Relaxed structures from a DFT study of Mn substituting for Al at the Σ5 (210)[001] symmetric tilt grain boundary in L12 Al3Sc

They can include metastable forms and reference structures, such as a clean host or a free molecule. Learned potentials proposed many of the starting structures, and made any amorphous part.

A slab (Al125MnSc42, net moment 5 μB), relaxed in r2SCAN with the first 24 atoms held:
168
Lattice="12.2598 0 0 0 9.1379 0 0 0 38.92" pbc="T T F"
Al 0.001 6.84 17.536
Al 4.088 6.84 17.536
Al 8.174 6.84 17.536
Al 2.044 8.568 18.208
Al 6.131 8.568 18.208
Al 10.217 8.568 18.208
Sc 0.001 3.914 18.576
Sc 4.088 3.914 18.576
Sc 8.174 3.914 18.576
Al 2.044 6.105 19.265
Al 6.131 6.105 19.265
Al 10.217 6.105 19.265
Al 2.044 1.536 19.653
Al 6.131 1.536 19.653
Al 10.217 1.536 19.653
Sc 0.001 8.483 20.342
Sc 4.088 8.483 20.342
Sc 8.174 8.483 20.342
Al 2.044 3.999 20.71
Al 6.131 3.999 20.71
Al 10.217 3.999 20.71
Al 0.001 2.271 21.382
Al 4.088 2.271 21.382
Al 8.174 2.271 21.382
Al 2.038 7.719 6.492
Al 6.125 7.719 6.492
Al 10.211 7.719 6.492
Sc 4.083 0.463 7.274
Sc 8.169 0.463 7.274
Sc 12.256 0.463 7.273
Al 2.038 5.132 7.48
Al 6.124 5.132 7.48
Al 10.211 5.132 7.48
Al 4.083 6.81 8.112
Al 8.169 6.81 8.112
Al 12.256 6.81 8.112
Al 2.041 2.309 8.268
Al 6.128 2.309 8.268
Al 10.214 2.309 8.268
Al 2.04 8.657 9.12
Al 6.127 8.657 9.12
Al 10.213 8.657 9.12
Sc 4.083 4.129 9.239
Sc 8.17 4.129 9.239
Sc 12.256 4.129 9.239
Al 4.083 1.378 10.038
Al 8.17 1.378 10.037
Al 12.257 1.378 10.038
Al 2.039 5.965 10.128
Al 6.126 5.965 10.127
Al 10.213 5.965 10.128
Al 2.041 3.198 11.015
Al 6.127 3.198 11.015
Al 10.214 3.198 11.015
Sc 4.083 7.788 11.018
Sc 8.17 7.788 11.018
Sc 12.256 7.788 11.018
Al 2.041 0.476 11.906
Al 6.128 0.476 11.906
Al 10.214 0.476 11.906
Al 4.083 5.046 11.953
Al 8.17 5.046 11.952
Al 12.257 5.046 11.953
Sc 4.084 2.299 12.839
Sc 8.171 2.299 12.839
Sc 12.257 2.299 12.839
Al 2.041 6.866 12.859
Al 6.128 6.866 12.859
Al 10.214 6.866 12.859
Al 2.041 4.128 13.8
Al 6.128 4.128 13.799
Al 10.214 4.128 13.799
Al 4.084 8.695 13.766
Al 8.17 8.695 13.766
Al 12.257 8.695 13.766
Al 2.04 1.369 14.645
Al 6.127 1.369 14.645
Al 10.214 1.369 14.645
Sc 4.085 5.964 14.721
Sc 8.171 5.964 14.721
Sc 12.258 5.964 14.721
Al -0.001 3.232 15.619
Al 4.086 3.232 15.619
Al 8.172 3.232 15.619
Al 2.041 7.781 15.587
Al 6.128 7.781 15.587
Al 10.214 7.781 15.587
Sc 0 0.467 16.507
Sc 4.087 0.467 16.507
Sc 8.173 0.467 16.506
Al 2.043 5.037 16.597
Al 6.129 5.037 16.596
Al 10.216 5.037 16.596
Al 2.044 2.37 17.192
Al 6.13 2.369 17.192
Al 10.216 2.369 17.192
Al 2.044 6.939 21.725
Al 6.13 6.939 21.725
Al 10.217 6.939 21.725
Al 2.042 0.468 22.321
Al 6.128 0.469 22.321
Al 10.216 0.469 22.321
Sc 0 5.036 22.412
Sc 4.086 5.036 22.412
Sc 8.173 5.037 22.41
Al 2.041 3.212 23.332
Al 6.126 3.212 23.331
Al 10.215 3.212 23.331
Al 0 7.802 23.298
Al 4.085 7.802 23.298
Al 8.173 7.802 23.296
Sc 0 1.396 24.199
Sc 4.083 1.396 24.199
Sc 8.171 1.396 24.195
Al 2.041 5.939 24.273
Al 6.127 5.938 24.271
Al 10.214 5.939 24.271
Al 8.171 4.127 25.149
Al 2.041 8.697 25.12
Al 6.127 8.698 25.115
Al 10.215 8.698 25.115
Al -0.001 4.127 25.156
Al 4.083 4.127 25.156
Al 2.041 2.3 26.062
Al 6.125 2.298 26.059
Al 10.217 2.298 26.06
Sc 4.085 6.87 26.075
Sc 8.171 6.869 26.073
Sc 12.257 6.87 26.075
Al 4.086 0.478 26.966
Al 8.17 0.481 26.958
Al 12.253 0.478 26.965
Al 2.041 5.046 27.014
Al 6.126 5.043 27.007
Al 10.216 5.043 27.008
Sc 0 3.22 27.914
Sc 4.079 3.22 27.914
Sc 8.17 3.219 27.894
Al 2.04 7.768 27.898
Al 6.127 7.769 27.895
Al 10.214 7.768 27.894
Al 2.04 1.385 28.788
Al 6.127 1.397 28.794
Al 10.212 1.397 28.793
Al 8.17 5.944 28.872
Al 4.085 5.951 28.871
Al 12.255 5.951 28.871
Sc 4.087 8.692 29.675
Sc 8.17 8.697 29.659
Sc 12.252 8.692 29.674
Al 2.041 4.113 29.823
Al 6.139 4.082 29.792
Al 10.202 4.082 29.792
Al 6.141 6.885 30.638
Al 10.201 6.885 30.636
Al 2.041 6.874 30.655
Al 4.103 2.234 30.82
Al 8.17 2.236 30.791
Al 12.237 2.234 30.822
Al 2.037 0.548 31.427
Al 6.146 0.554 31.436
Al 10.19 0.555 31.435
Sc 8.17 5.027 31.64
Sc 4.13 5.053 31.612
Sc 12.211 5.052 31.614
Mn 2.04 3.093 32.402
Al 6.128 3.136 32.431
Al 10.212 3.137 32.43
